Relaxed structures: R-3c PrAlO3(01-12) on Fm-3m SrO(100)

1 cell of PrAlO3(01-12) on 2 of SrO(100), with [2-1-10] along [001]; the film is strained by −2.9% and −3.5% in the plane and +2.9% along its normal. The learned potential PET-MAD placed the film on the substrate, for up to three pairs of terminations. DFT then relaxed up to 6 Å on each side of the interface, with the rest of the substrate held and the rest of the film rigid, and the same atoms of each slab alone.

The interface (10 Al, 44 O, 10 Pr and 14 Sr atoms), relaxed in r2SCAN+rVV10:
78
Lattice="3.6408 3.6408 0 -3.6408 3.6408 0 0 0 51.2" pbc="T T F"
Sr 0 0 6.856
Sr 0 3.641 6.856
O -1.822 5.457 6.927
O 1.819 5.457 6.927
O -0.001 0.001 9.407
Sr -1.82 1.822 9.406
Sr 1.821 1.822 9.406
O -0.001 3.642 9.407
Sr 0 0 11.987
O -1.82 1.82 11.987
O 1.82 1.82 11.987
Sr 0 3.641 11.987
O 0 0 14.562
Sr -1.82 1.82 14.562
Sr 1.82 1.82 14.562
O 0 3.641 14.562
Sr 0 0 17.136
O -1.82 1.82 17.136
O 1.82 1.82 17.136
Sr 0 3.641 17.136
Sr -1.821 5.459 19.707
Sr 1.82 5.459 19.702
O -0.001 7.278 19.671
O -0.001 3.638 19.761
O 1.819 5.457 22.088
Sr -0.001 3.637 22.221
Sr -3.638 3.64 22.443
O 1.813 1.813 22.605
O -0.071 7.191 24.797
Pr -1.761 5.513 25.114
Al 0.029 0.053 26.634
O 0.102 1.909 26.662
O -1.75 3.694 26.695
O 1.812 3.684 26.857
O -0.04 5.476 26.913
Al 0.015 3.664 26.995
Pr -1.81 1.842 28.646
O 0.085 0.172 28.693
Pr 1.86 1.863 28.75
O -0.065 3.564 28.785
O 0.214 5.516 30.5
O 1.833 3.498 30.58
Al 0.009 0.055 30.65
Al 0.01 3.7 30.686
O -0.175 1.878 30.808
O -1.817 3.884 30.754
Pr -1.811 1.9 32.596
Pr 1.805 1.882 32.59
O 3.56 3.571 32.596
O 0.073 3.852 32.59
O 0.169 1.906 34.38
O -1.832 3.541 34.431
Al -0.015 0.083 34.529
Al -0.015 3.723 34.528
O 1.801 3.906 34.625
O -0.197 5.541 34.678
O 0.05 0.234 36.46
Pr -1.858 1.904 36.461
Pr 1.807 1.922 36.466
O -0.103 3.593 36.466
O 0.146 5.569 38.25
O 1.787 3.563 38.301
Al -0.038 0.105 38.399
Al -0.037 3.746 38.399
O -0.217 1.924 38.54
O -1.856 3.922 38.476
Pr 1.76 1.932 40.324
O 0.04 3.864 40.296
Pr -1.841 1.964 40.424
O 3.529 3.64 40.37
Al -0.029 3.782 42.102
O 0.057 1.964 42.192
O -1.834 3.731 42.232
O 1.729 3.774 42.43
O -0.174 5.537 42.439
Al -0.068 0.094 42.474
Pr 1.664 1.839 44.025
O 0.148 0.335 44.304

The strained slab of R-3c PrAlO3(01-12) alone (10 Al, 30 O and 10 Pr atoms), relaxed in r2SCAN+rVV10:
50
Lattice="3.6408 3.6408 0 -3.6408 3.6408 0 0 0 33.6" pbc="T T F"
O -0.126 7.116 7.052
Pr -1.71 5.537 7.404
O 0.143 1.893 8.928
Al -3.593 3.685 8.869
O -1.737 3.667 8.947
O 1.821 3.68 9.134
O -0.05 5.459 9.185
Al 0.022 3.645 9.264
Pr -1.805 1.827 10.919
O 0.097 0.155 10.962
Pr -1.774 5.49 11.023
O -0.059 3.549 11.053
O 1.84 3.485 12.849
O 0.222 5.501 12.771
Al 0.017 0.041 12.917
Al 0.017 3.685 12.957
O -1.809 3.87 13.025
O -0.166 1.863 13.079
Pr -1.803 1.886 14.866
Pr 1.813 1.867 14.861
O 0.081 3.838 14.86
O -0.073 7.197 14.866
O 0.177 1.891 16.65
O -1.824 3.527 16.702
Al -0.007 0.069 16.799
Al -0.007 3.709 16.799
O 1.81 3.892 16.895
O -0.188 5.527 16.949
O 0.059 0.219 18.73
Pr -1.849 1.89 18.731
Pr 1.816 1.908 18.737
O -0.095 3.579 18.736
O 0.155 5.554 20.52
O 1.795 3.549 20.572
Al -0.029 0.09 20.669
Al -0.029 3.732 20.669
O -1.847 3.907 20.746
O -0.209 1.91 20.81
Pr 1.768 1.918 22.595
O 3.538 3.625 22.64
O 0.048 3.849 22.566
Pr -1.833 1.949 22.694
Al -0.021 3.768 24.373
O 0.066 1.95 24.463
O -1.826 3.716 24.503
Al -0.06 0.08 24.745
O 1.737 3.76 24.701
O -0.166 5.523 24.709
Pr 1.673 1.825 26.295
O 0.156 0.321 26.575
